Relaxed surfaces of K4SbBi3O12 (R3)

Miller indices refer to the conventional cell with roughly a = 14.1 Å, c = 17.2 Å. A slab's termination, or an adsorbate's site, needn't be the most stable one. Unless it was free, the lattice is the bulk crystal's, which may come from another functional.

A (10-11) slab (18 Bi, 24 K, 72 O and 6 Sb atoms), relaxed in r2SCAN with the first 78 atoms held:
120
Lattice="9.9335 0 0 0.0017 9.9335 0 0 0 36.7771" pbc="T T F"
O 0.085 9.909 12.011
O 2.833 0.02 12.169
K 3.409 3.459 12.172
K 6.476 6.5 12.196
Bi 4.961 9.906 12.233
O 7.095 9.897 12.312
O 0.021 3.454 12.777
O 9.915 6.497 12.772
K 7.408 2.555 13.082
K 2.351 7.583 13.255
O 4.9 1.634 13.48
O 4.963 8.307 13.573
K 1.507 1.56 13.994
Sb 0.007 4.98 14.031
O 2.033 4.972 13.979
O 7.912 5.048 13.997
K 8.375 8.322 14.099
O 4.976 4.911 14.165
O 9.93 3.634 15.524
O 0.026 6.339 15.522
Bi 4.948 1.57 15.595
O 3.294 2.84 15.568
O 6.614 2.831 15.622
Bi 3.373 4.974 15.578
Bi 6.562 4.969 15.588
O 3.438 7.1 15.625
O 6.481 7.105 15.585
Sb 4.955 8.359 15.599
O 3.596 9.85 15.58
O 6.301 9.852 15.609
O 4.967 4.914 16.99
K 8.429 1.504 17.11
Bi 0.012 4.985 17.176
O 2.126 5.033 17.239
O 7.827 4.957 17.234
K 1.614 8.426 17.165
O 4.888 8.325 17.627
O 4.977 1.629 17.713
K 7.381 7.41 18.131
K 2.524 2.525 18.16
O 9.918 3.319 18.436
O 0.039 6.639 18.445
O 7.103 0.016 18.925
K 6.529 3.405 19.011
Bi 4.967 9.916 18.978
K 3.435 6.524 19.064
O 2.831 9.912 19.059
O 0.082 0.003 19.24
O 1.442 4.957 20.517
O 8.55 4.967 20.52
O 5.021 1.384 20.573
O 8.306 2.107 20.562
Bi 0.019 3.372 20.575
Bi 0.03 6.56 20.58
O 8.302 7.808 20.639
O 1.629 7.9 20.577
O 5.025 8.492 20.563
Sb 1.577 9.926 20.585
Bi 8.366 9.922 20.591
O 1.609 2.021 20.653
O 0.086 9.907 21.945
O 2.835 0.018 22.102
K 3.411 3.457 22.105
K 6.478 6.499 22.13
Bi 4.962 9.905 22.166
O 7.097 9.895 22.245
O 0.022 3.452 22.71
O 9.917 6.496 22.705
K 7.409 2.553 23.016
K 2.353 7.582 23.188
O 4.902 1.632 23.414
O 4.965 8.305 23.507
K 1.508 1.558 23.927
O 2.034 4.97 23.912
O 7.914 5.046 23.931
Sb 0.009 4.978 23.964
K 8.377 8.32 24.032
O 4.978 4.91 24.098
O 4.72 1.435 7.594
K 2.045 1.713 7.661
K 6.662 3 8.797
O 7.038 0.163 8.941
Bi 4.925 0.194 9.121
O 2.839 9.811 9.148
O 0.092 9.909 9.315
O 8.644 4.895 10.257
O 1.412 4.906 10.43
O 1.658 1.989 10.517
O 8.339 2.099 10.564
O 8.277 7.76 10.6
O 5.082 8.608 10.561
Sb 1.568 9.859 10.645
Bi 8.332 9.873 10.579
O 5.014 1.505 10.713
Bi 0.065 3.313 10.728
Bi 0.041 6.558 10.691
O 1.644 7.856 10.671
Bi 4.905 1.567 25.444
O 0.048 6.42 25.364
O 3.445 7.087 25.401
O 0.003 3.74 25.509
Bi 3.356 4.973 25.516
Bi 6.568 5.016 25.533
O 6.525 7.146 25.474
O 3.581 9.871 25.525
O 3.28 2.805 25.605
O 6.539 2.809 25.617
Sb 4.947 8.323 25.626
O 6.255 9.903 25.703
O 4.96 4.921 26.872
K 1.906 8.293 27.117
O 7.805 5.033 27.161
Bi 0.046 5.248 27.171
O 2.18 5.278 27.167
K 8.409 2.284 27.306
O 4.796 8.185 27.544
K 7.373 7.576 28.025
O 9.898 6.981 28.234
O 0.049 3.817 28.589
K 3.925 6.067 28.873

A (10-11) slab (18 Bi, 24 K, 72 O and 6 Sb atoms), relaxed in r2SCAN with the first 68 atoms held:
120
Lattice="9.9335 0 0 0.0017 9.9335 0 0 0 34.9667" pbc="T T F"
O 4.967 4.914 11.998
K 8.429 1.504 12.118
Bi 0.012 4.985 12.184
O 2.126 5.033 12.247
O 7.827 4.957 12.242
K 1.614 8.426 12.173
O 4.888 8.325 12.635
O 4.977 1.629 12.721
K 7.381 7.41 13.139
K 2.524 2.525 13.168
O 9.918 3.319 13.444
O 0.039 6.639 13.453
O 7.103 0.016 13.933
K 6.529 3.405 14.019
Bi 4.967 9.916 13.986
K 3.435 6.524 14.072
O 2.831 9.912 14.067
O 0.082 0.003 14.248
O 1.442 4.957 15.525
O 8.55 4.967 15.528
O 5.021 1.384 15.581
O 8.306 2.107 15.57
Bi 0.019 3.372 15.583
Bi 0.03 6.56 15.588
O 8.302 7.808 15.647
O 1.629 7.9 15.585
O 5.025 8.492 15.571
Sb 1.577 9.926 15.593
Bi 8.366 9.922 15.599
O 1.609 2.021 15.661
O 0.086 9.907 16.953
O 2.835 0.018 17.11
K 3.411 3.457 17.113
K 6.478 6.499 17.138
Bi 4.962 9.905 17.174
O 7.097 9.895 17.253
O 0.022 3.452 17.718
O 9.917 6.496 17.713
K 7.409 2.553 18.024
K 2.353 7.582 18.196
O 4.902 1.632 18.422
O 4.965 8.305 18.515
K 1.508 1.558 18.935
O 2.034 4.97 18.92
O 7.914 5.046 18.939
Sb 0.009 4.978 18.972
K 8.377 8.32 19.04
O 4.978 4.91 19.106
Bi 4.95 1.568 20.536
O 3.296 2.838 20.51
O 9.932 3.633 20.465
Bi 3.375 4.972 20.519
Bi 6.564 4.968 20.53
O 0.028 6.338 20.463
O 6.483 7.103 20.527
Sb 4.957 8.357 20.54
O 3.597 9.848 20.522
O 6.616 2.829 20.563
O 3.439 7.098 20.566
O 6.303 9.85 20.551
O 4.968 4.912 21.932
K 8.431 1.503 22.052
Bi 0.013 4.984 22.117
K 1.615 8.425 22.107
O 2.128 5.031 22.18
O 7.828 4.955 22.176
O 4.889 8.323 22.569
O 4.979 1.627 22.655
K 7.251 3.045 7.737
O 9.781 3.625 7.745
O 0.125 6.584 7.824
K 2.67 7.167 7.837
O 5.003 0.543 8.436
K 1.764 2.204 8.641
O 5.018 9.091 8.56
K 7.992 7.902 8.674
O 2.052 4.901 9.002
Sb 9.931 5.07 9.004
O 7.878 5.207 9.023
O 4.977 4.912 9.187
O 6.621 2.807 10.394
O 3.464 7.162 10.405
O 3.385 2.811 10.524
O 9.916 3.68 10.527
O 6.402 7.155 10.542
Bi 4.998 1.53 10.622
Bi 3.381 4.982 10.561
Bi 6.558 5.001 10.573
O 0.033 6.363 10.585
Sb 4.937 8.424 10.67
O 6.353 9.846 10.812
O 3.577 9.883 10.756
K 2.338 2.352 22.901
K 7.461 7.514 22.996
O 0.087 6.635 23.374
O 9.814 3.429 23.475
O 7.097 0.028 23.907
K 6.438 3.393 23.942
Bi 4.976 9.908 23.942
K 3.547 6.507 24.024
O 2.856 9.908 24.011
O 0.088 0.041 24.178
O 1.643 2.084 25.407
Bi 0.184 6.645 25.425
O 8.471 7.847 25.506
O 5.001 8.407 25.52
Sb 1.579 0.062 25.555
Bi 8.364 0.07 25.614
O 5.07 1.29 25.646
O 8.159 2.181 25.571
Bi 9.897 3.358 25.561
O 1.737 7.959 25.595
O 1.491 5.023 25.706
O 8.698 5.164 25.972
O 0.095 0.145 26.848
O 2.817 0.237 27.023
K 3.348 2.922 26.965
K 6.891 6.888 27.127
Bi 4.936 9.738 27.147
O 7.127 9.625 27.182

A (11-20) slab (18 Bi, 24 K, 72 O and 6 Sb atoms), relaxed in r2SCAN with the first 67 atoms held:
120
Lattice="9.9335 0 0 -0.0034 14.0469 0 0 0 31.2978" pbc="T T F"
O 7.104 2.427 12.002
O 9.905 11.447 11.976
O 2.83 2.359 12.122
Bi 4.969 2.372 12.062
O 7.899 9.388 12.1
Sb 9.924 9.431 12.069
O 2.019 9.455 12.141
K 8.322 0.037 12.29
O 8.324 4.998 12.319
K 6.522 7.041 12.308
O 1.628 4.995 12.444
O 6.494 12.057 12.441
O 3.45 12.032 12.473
Bi 9.915 5.898 13.329
Sb 4.977 12.929 13.35
O 0.017 9.614 14.032
O 4.956 2.642 14.12
K 7.409 3.592 14.438
K 3.456 9.209 14.441
K 1.557 11.842 14.384
O 3.631 13.992 14.398
O 6.336 13.97 14.417
K 1.504 2.128 14.459
K 3.405 4.816 14.459
O 1.383 6.987 14.497
O 8.491 6.978 14.492
K 7.58 10.723 14.459
O 4.968 11.46 14.745
O 0.015 4.349 14.805
Bi 4.985 1.103 15.576
Bi 9.904 8.156 15.581
O 3.319 2.013 16.449
O 1.631 9.079 16.421
O 6.639 1.981 16.493
O 8.305 9.101 16.531
K 6.498 7.058 16.627
K 8.423 14.01 16.701
O 2.107 4.656 16.812
Bi 4.971 11.643 16.824
O 2.837 11.691 16.761
Bi 9.922 4.635 16.874
O 7.807 4.713 16.863
O 7.097 11.631 16.902
O 4.967 4.454 16.954
O 4.909 9.51 16.959
O 9.847 11.488 16.982
O 0.003 2.512 17.086
O 9.894 6.702 17.146
O 5.03 13.699 17.116
K 2.553 7.025 17.913
K 2.526 0.022 18.05
Bi 3.372 3.501 17.985
Bi 6.56 3.497 17.996
Bi 1.568 10.541 17.95
Sb 8.356 10.54 17.957
O 9.913 0.442 18.901
O 5.046 7.316 18.916
O 9.849 9.596 18.916
O 4.911 11.515 18.949
O 4.957 2.454 18.95
O 9.907 4.423 19.001
O 7.102 9.451 19.027
O 7.901 2.365 19.124
Sb 9.926 2.408 19.094
O 2.828 9.382 19.147
Bi 4.967 9.396 19.086
O 2.021 2.432 19.165
O 9.865 12.437 7.974
Bi 9.888 0.93 8.692
K 6.228 0.174 9.36
O 1.601 1.994 9.403
K 8.696 6.771 9.481
O 8.287 1.957 9.583
O 2.154 11.554 9.718
O 2.914 4.707 9.791
O 7.749 11.656 9.754
Bi 9.919 11.682 9.82
O 7.125 4.606 9.853
O 5.099 6.711 9.88
O 4.969 11.286 9.866
O 4.938 2.628 9.968
O 9.849 4.439 9.959
Bi 5.024 4.746 10.039
O 9.909 9.555 10.072
O 0.06 13.721 10.376
K 2.459 7.076 10.729
K 2.647 0.026 10.766
Bi 1.577 3.5 10.866
Sb 8.367 3.474 10.901
Bi 3.355 10.606 11.027
Bi 6.583 10.606 11.026
O 4.956 9.398 11.804
O 5.059 0.259 11.864
O 9.863 2.582 11.897
O 9.913 7.485 11.855
O 4.975 4.529 12.09
O 8.369 11.973 19.344
O 3.399 5.08 19.367
K 8.231 7.012 19.354
K 6.457 13.955 19.433
O 6.486 4.998 19.516
O 1.525 11.943 19.526
Sb 4.91 5.838 20.4
Bi 9.875 13.065 20.405
O 0.043 2.519 21.016
O 5.059 9.722 21.107
K 1.629 4.775 21.167
K 1.41 8.699 21.201
O 3.486 6.937 21.35
K 7.328 3.35 21.554
O 6.141 6.881 21.561
K 3.232 11.572 21.577
O 8.278 13.296 21.613
K 2.527 1.738 21.681
O 4.698 4.359 21.657
K 7.39 10.698 21.737
O 1.433 13.502 21.692
Bi 4.755 8.238 22.537
O 3.065 9.154 23.136
O 6.2 8.932 23.711

A (2-1-13) slab (27 Bi, 36 K, 108 O and 9 Sb atoms), relaxed in r2SCAN with the first 66 atoms held:
180
Lattice="9.9335 0 0 0.0017 22.2135 0 0 0 28.8934" pbc="T T F"
K 8.429 14.001 12.041
O 1.441 6.681 12.19
O 8.549 6.689 12.197
Bi 3.373 17.79 12.222
Bi 6.562 17.781 12.229
K 8.375 21.446 12.396
O 4.977 13.843 12.636
O 0.026 19.036 12.783
K 3.409 4.629 12.94
Bi 0.028 8.087 12.963
Bi 4.965 11.804 13.031
O 7.103 11.858 12.999
O 2.829 11.765 13.102
O 3.438 19.671 13.215
O 6.481 19.692 13.181
O 4.9 2.411 13.294
O 0.082 11.706 13.275
K 7.408 3.414 13.35
K 2.524 14.445 13.437
O 0.021 4.354 13.479
O 4.967 17.104 13.459
O 8.301 9.176 13.574
O 1.627 9.287 13.56
K 1.507 2.116 13.721
O 7.827 17.033 13.696
Bi 0.012 17.086 13.656
O 2.126 17.1 13.734
O 5.023 9.822 13.812
Sb 4.955 20.808 13.754
O 9.918 15.032 14.039
K 6.476 7.339 14.322
O 3.596 22.15 14.405
O 6.301 22.139 14.431
Sb 1.575 11.095 14.473
Bi 8.364 11.089 14.477
K 6.529 14.851 14.592
O 9.915 7.079 14.836
O 5.021 12.345 15.085
Bi 4.948 1.409 15.157
O 2.033 5.174 15.233
K 1.614 20.168 15.186
Sb 0.007 5.158 15.283
O 7.912 5.234 15.284
O 4.976 5.037 15.372
O 1.609 12.879 15.441
O 8.306 12.997 15.398
O 0.039 17.997 15.531
K 7.381 18.827 15.595
O 4.888 19.871 15.554
O 6.614 2.525 15.745
O 3.294 2.557 15.701
O 0.085 10.47 15.681
K 2.351 7.834 15.753
O 2.835 10.439 15.842
O 7.095 10.325 15.944
Bi 4.961 10.369 15.878
O 9.93 3.287 16.017
Bi 0.019 14.122 15.975
K 3.435 17.617 16.033
O 4.963 8.339 16.362
K 8.429 0.673 16.483
O 1.442 15.566 16.632
O 8.55 15.574 16.639
Bi 3.373 4.461 16.664
Bi 6.562 4.452 16.671
K 8.375 8.117 16.838
K 7.806 10.879 7.136
O 4.738 4.684 7.72
K 1.919 5.032 8.042
Bi 4.196 8.931 8.15
O 5.531 10.909 8.128
O 8.67 8.821 8.338
O 9.835 9.886 8.253
O 2.255 7.762 8.536
O 7.018 3.026 8.568
Bi 0.033 21.381 8.561
O 2.801 2.754 8.69
Bi 4.892 3.023 8.75
K 3.533 17.956 8.743
O 0.074 2.722 8.827
O 4.87 15.772 8.83
K 7.44 16.742 8.873
O 0.02 17.718 9.029
O 8.285 0.229 9.076
O 1.585 0.294 9.25
O 3.152 10.498 9.206
K 6.82 5.807 9.312
Bi 0.468 8.119 9.346
O 5.015 1.025 9.387
O 9.755 6.204 9.539
Sb 4.608 11.818 9.535
K 1.452 15.518 9.588
O 5.206 8.133 9.664
Bi 8.316 2.18 9.944
O 6.061 13.126 9.857
K 6.301 20.829 9.892
Sb 1.537 2.136 10.042
O 3.371 13.252 9.96
O 9.872 20.37 10.38
Bi 4.936 14.814 10.588
O 4.981 3.512 10.754
Sb 9.918 18.438 10.794
O 2.036 18.502 10.8
O 7.871 18.549 10.813
O 1.586 4.02 10.901
O 8.291 4.104 10.934
K 1.349 11.487 10.884
O 4.97 18.368 10.933
K 7.202 9.425 10.953
O 0.14 9.149 11.059
O 4.966 10.866 11.186
O 0.024 1.58 11.258
O 6.644 15.84 11.286
O 3.271 15.873 11.321
O 7.066 1.413 11.464
Bi 4.935 1.497 11.463
O 2.808 1.569 11.454
Bi 9.933 5.187 11.524
K 2.215 21.205 11.492
O 9.92 16.574 11.606
K 3.507 8.631 11.703
O 4.915 21.671 11.932
O 4.975 0.506 17.101
O 0.005 5.782 17.18
K 3.362 13.531 17.289
Bi 0.04 17.016 17.385
Bi 4.926 20.687 17.449
O 3.441 6.369 17.524
O 7.064 20.685 17.479
O 6.534 6.388 17.595
O 2.77 20.733 17.552
O 4.916 11.368 17.708
O 9.897 20.737 17.829
K 2.557 1.215 17.928
O 4.97 3.764 17.872
K 6.989 12.926 17.853
O 0.159 13.182 17.98
O 8.281 18.007 18.007
O 1.581 18.248 17.99
K 1.412 10.753 18.087
O 4.909 18.671 18.14
O 7.793 3.702 18.182
O 2.097 3.824 18.198
Bi 9.91 3.921 18.16
Sb 4.959 7.405 18.243
O 9.907 1.781 18.571
O 3.471 8.821 18.782
O 6.219 8.936 18.903
Sb 1.508 20.047 18.915
Bi 8.246 19.871 19.003
K 6.189 1.567 19.194
O 4.862 14.11 19.319
O 0.16 16.02 19.32
Bi 4.756 10.285 19.434
Sb 9.854 14.155 19.602
O 5.009 21.109 19.551
K 6.661 16.261 19.665
K 2.284 6.165 19.781
O 1.591 21.852 19.91
O 9.902 4.715 20.013
O 4.886 6.635 19.965
O 3.171 11.531 19.976
O 8.029 21.814 19.972
K 7.203 5.528 20.072
O 8.086 13.986 20.142
O 0.03 19.437 20.126
Bi 9.754 0.576 20.188
Bi 4.836 19.128 20.164
O 2.75 19.421 20.269
O 6.955 19.022 20.365
O 1.616 13.993 20.676
O 5.755 11.482 20.801
O 0.65 12.788 20.906
Bi 4.21 13.135 20.909
K 1.881 17.153 21
O 4.631 17.462 21.177
O 8.854 1.955 21.563
K 8.082 11.993 21.72
O 0.236 1.264 22.116
K 0.484 3.765 22.232
